Relaxed structures: Im-3m Na(110) on P63/mmc Ta2AlC(0001)

6 cells of Na(110) on 9 of Ta2AlC(0001), with [001] along [5-4-10]; the film is strained by +2.4% and −3.5% in the plane and +1.4% along its normal. The learned potential PET-MAD placed the film on the substrate, for up to three pairs of terminations. DFT then relaxed up to 6 Å on each side of the interface, with the rest of the substrate held and the rest of the film rigid, and the same atoms of each slab alone.

The interface (Al18C18Na24Ta36), relaxed in r2SCAN+rVV10:
96
Lattice="-1.5339 7.9705 0 -9.2035 0 0 0 0 38.4" pbc="T T F"
Al -9.203 1.766 7.422
Al -6.135 1.766 7.422
Al -3.068 1.766 7.422
Al -7.669 4.423 7.422
Al -4.601 4.423 7.422
Al -1.534 4.423 7.422
Al -9.203 7.08 7.422
Al -6.135 7.08 7.422
Al -3.067 7.08 7.422
Ta -7.671 0.887 9.647
Ta -4.603 0.887 9.647
Ta -1.535 0.887 9.647
Ta -9.205 3.543 9.647
Ta -6.137 3.543 9.647
Ta -3.069 3.543 9.647
Ta -7.671 6.2 9.647
Ta -4.603 6.2 9.647
Ta -1.535 6.2 9.647
C -6.135 0 10.899
C -3.067 0 10.899
C 0.001 0 10.899
C -7.669 2.657 10.899
C -4.601 2.657 10.899
C -1.533 2.657 10.899
C -9.203 5.314 10.899
C -6.135 5.314 10.899
C -3.067 5.314 10.899
Ta -9.204 1.771 12.167
Ta -6.136 1.771 12.167
Ta -3.068 1.771 12.167
Ta -7.67 4.428 12.167
Ta -4.602 4.428 12.167
Ta -1.534 4.428 12.167
Ta -9.204 7.085 12.167
Ta -6.136 7.085 12.167
Ta -3.068 7.085 12.167
Al -7.67 0.886 14.386
Al -4.602 0.886 14.386
Al -1.534 0.886 14.386
Al -9.204 3.542 14.386
Al -6.136 3.542 14.386
Al -3.068 3.542 14.386
Al -7.67 6.199 14.386
Al -4.602 6.199 14.386
Al -1.534 6.199 14.386
Ta -9.196 1.773 16.628
Ta -6.131 1.772 16.628
Ta -3.059 1.77 16.62
Ta -7.664 4.43 16.627
Ta -4.598 4.428 16.624
Ta -1.527 4.432 16.623
Ta -9.198 7.091 16.63
Ta -6.129 7.084 16.624
Ta -3.062 7.085 16.627
C -9.197 0 17.892
C -6.132 0.001 17.89
C -4.603 2.647 17.886
C -7.669 2.658 17.894
C -1.525 2.658 17.884
C -9.202 5.322 17.886
C -6.131 5.31 17.887
C -3.068 5.305 17.886
C -4.589 7.963 17.885
Ta -7.668 0.89 19.123
Ta -4.588 0.868 19.098
Ta -1.523 0.894 19.103
Ta -6.14 3.537 19.112
Ta -3.075 3.523 19.09
Ta -9.207 3.565 19.104
Ta -7.671 6.204 19.104
Ta -4.602 6.189 19.114
Ta -1.549 6.198 19.109
Na -5.545 1.698 21.967
Na -8.996 2.401 21.982
Na -2.77 4.405 22.007
Na -6.346 5.246 21.96
Na -9.413 6.882 21.953
Na -3.974 7.916 21.974
Na -2.79 2.069 25.067
Na -9.419 4.694 25.066
Na -6.875 7.381 25.067
Na -8.698 0.654 25.165
Na -6.143 3.345 25.177
Na -3.588 6.006 25.177
Na -2.475 0.023 28.16
Na -5.798 1.352 28.16
Na -9.122 2.68 28.16
Na -3.242 4.008 28.16
Na -6.565 5.337 28.16
Na -9.889 6.665 28.16
Na -8.738 0.691 31.157
Na -2.858 2.02 31.157
Na -6.181 3.348 31.157
Na -9.505 4.677 31.157
Na -3.625 6.005 31.157
Na -6.948 7.334 31.157

The strained slab of Im-3m Na(110) alone (Na24), relaxed in r2SCAN+rVV10:
24
Lattice="-1.5339 7.9705 0 -9.2035 0 0 0 0 22.4" pbc="T T F"
Na -2.275 0.009 6.503
Na -5.593 1.348 6.497
Na -8.923 2.666 6.498
Na -3.036 4.005 6.497
Na -6.364 5.322 6.502
Na -9.683 6.662 6.495
Na -8.65 0.672 9.643
Na -2.766 2.006 9.64
Na -6.093 3.329 9.645
Na -9.414 4.664 9.639
Na -3.537 5.985 9.645
Na -6.857 7.32 9.64
Na -2.485 0.011 12.662
Na -5.808 1.34 12.662
Na -9.132 2.668 12.662
Na -3.252 3.997 12.662
Na -6.575 5.325 12.662
Na -9.899 6.653 12.662
Na -8.748 0.679 15.659
Na -2.868 2.008 15.659
Na -6.192 3.336 15.659
Na -9.515 4.665 15.659
Na -3.635 5.993 15.659
Na -6.959 7.322 15.659

The interface (Al18C18Na24Ta36), relaxed in r2SCAN+rVV10:
96
Lattice="-1.5339 7.9705 0 -9.2035 0 0 0 0 38.4" pbc="T T F"
Ta -9.199 1.773 7.509
Ta -6.131 1.773 7.509
Ta -3.064 1.773 7.509
Ta -7.665 4.43 7.509
Ta -4.597 4.43 7.509
Ta -1.53 4.43 7.509
Ta -9.199 7.086 7.509
Ta -6.131 7.086 7.509
Ta -3.064 7.086 7.509
C -9.198 0 8.791
C -6.13 0 8.791
C -3.062 0 8.791
C -7.664 2.657 8.791
C -4.596 2.657 8.791
C -1.528 2.657 8.791
C -9.198 5.314 8.791
C -6.13 5.314 8.791
C -3.062 5.314 8.791
Ta -7.666 0.886 10.052
Ta -4.598 0.886 10.052
Ta -1.53 0.886 10.052
Ta -9.2 3.543 10.052
Ta -6.132 3.543 10.052
Ta -3.064 3.543 10.052
Ta -7.666 6.2 10.052
Ta -4.598 6.2 10.052
Ta -1.53 6.2 10.052
Al -9.204 1.771 12.259
Al -6.136 1.771 12.259
Al -3.068 1.771 12.259
Al -7.67 4.428 12.259
Al -4.602 4.428 12.259
Al -1.534 4.428 12.259
Al -9.204 7.085 12.259
Al -6.136 7.085 12.259
Al -3.068 7.085 12.259
Ta -7.676 0.878 14.482
Ta -4.598 0.879 14.475
Ta -1.528 0.884 14.492
Ta -9.199 3.535 14.488
Ta -6.139 3.536 14.474
Ta -3.059 3.539 14.48
Ta -7.67 6.192 14.478
Ta -4.598 6.2 14.481
Ta -1.532 6.197 14.486
C -3.073 0.008 15.749
C -4.596 2.658 15.728
C -9.199 5.312 15.748
C -6.144 5.316 15.736
C -3.065 5.323 15.748
C -7.675 7.964 15.731
C -0.005 0.001 15.762
C -7.672 2.654 15.75
C -1.524 2.662 15.757
Ta -9.204 1.777 17.022
Ta -6.128 1.766 16.957
Ta -3.066 1.791 16.991
Ta -7.673 4.428 16.999
Ta -4.612 4.435 16.956
Ta -1.538 4.445 16.992
Ta -9.213 7.085 16.988
Ta -6.151 7.092 16.984
Ta -3.091 7.101 17.007
Al -7.555 0.818 19.224
Al -4.531 0.909 19.227
Al -6.074 3.403 19.181
Al -3.08 3.669 19.204
Al -4.726 6.13 19.225
Al -1.585 6.261 19.239
Al -1.558 0.917 19.301
Al -9.189 3.542 19.28
Al -7.68 6.173 19.273
Na -5.787 0.051 21.92
Na -8.871 1.71 21.892
Na -3.162 2.431 21.934
Na -6.186 4.577 21.935
Na -9.657 5.269 21.932
Na -3.495 6.974 21.893
Na -5.974 2.206 24.913
Na -3.404 4.814 24.913
Na -10.056 7.488 24.928
Na -2.637 0.817 25.037
Na -9.291 3.498 25.038
Na -6.737 6.199 25.047
Na -5.617 0.18 27.985
Na -8.94 1.508 27.985
Na -3.06 2.837 27.985
Na -6.383 4.165 27.985
Na -9.707 5.494 27.985
Na -3.827 6.822 27.985
Na -2.676 0.848 30.983
Na -6 2.177 30.983
Na -9.323 3.505 30.983
Na -3.443 4.833 30.983
Na -6.767 6.162 30.983
Na -10.09 7.49 30.983
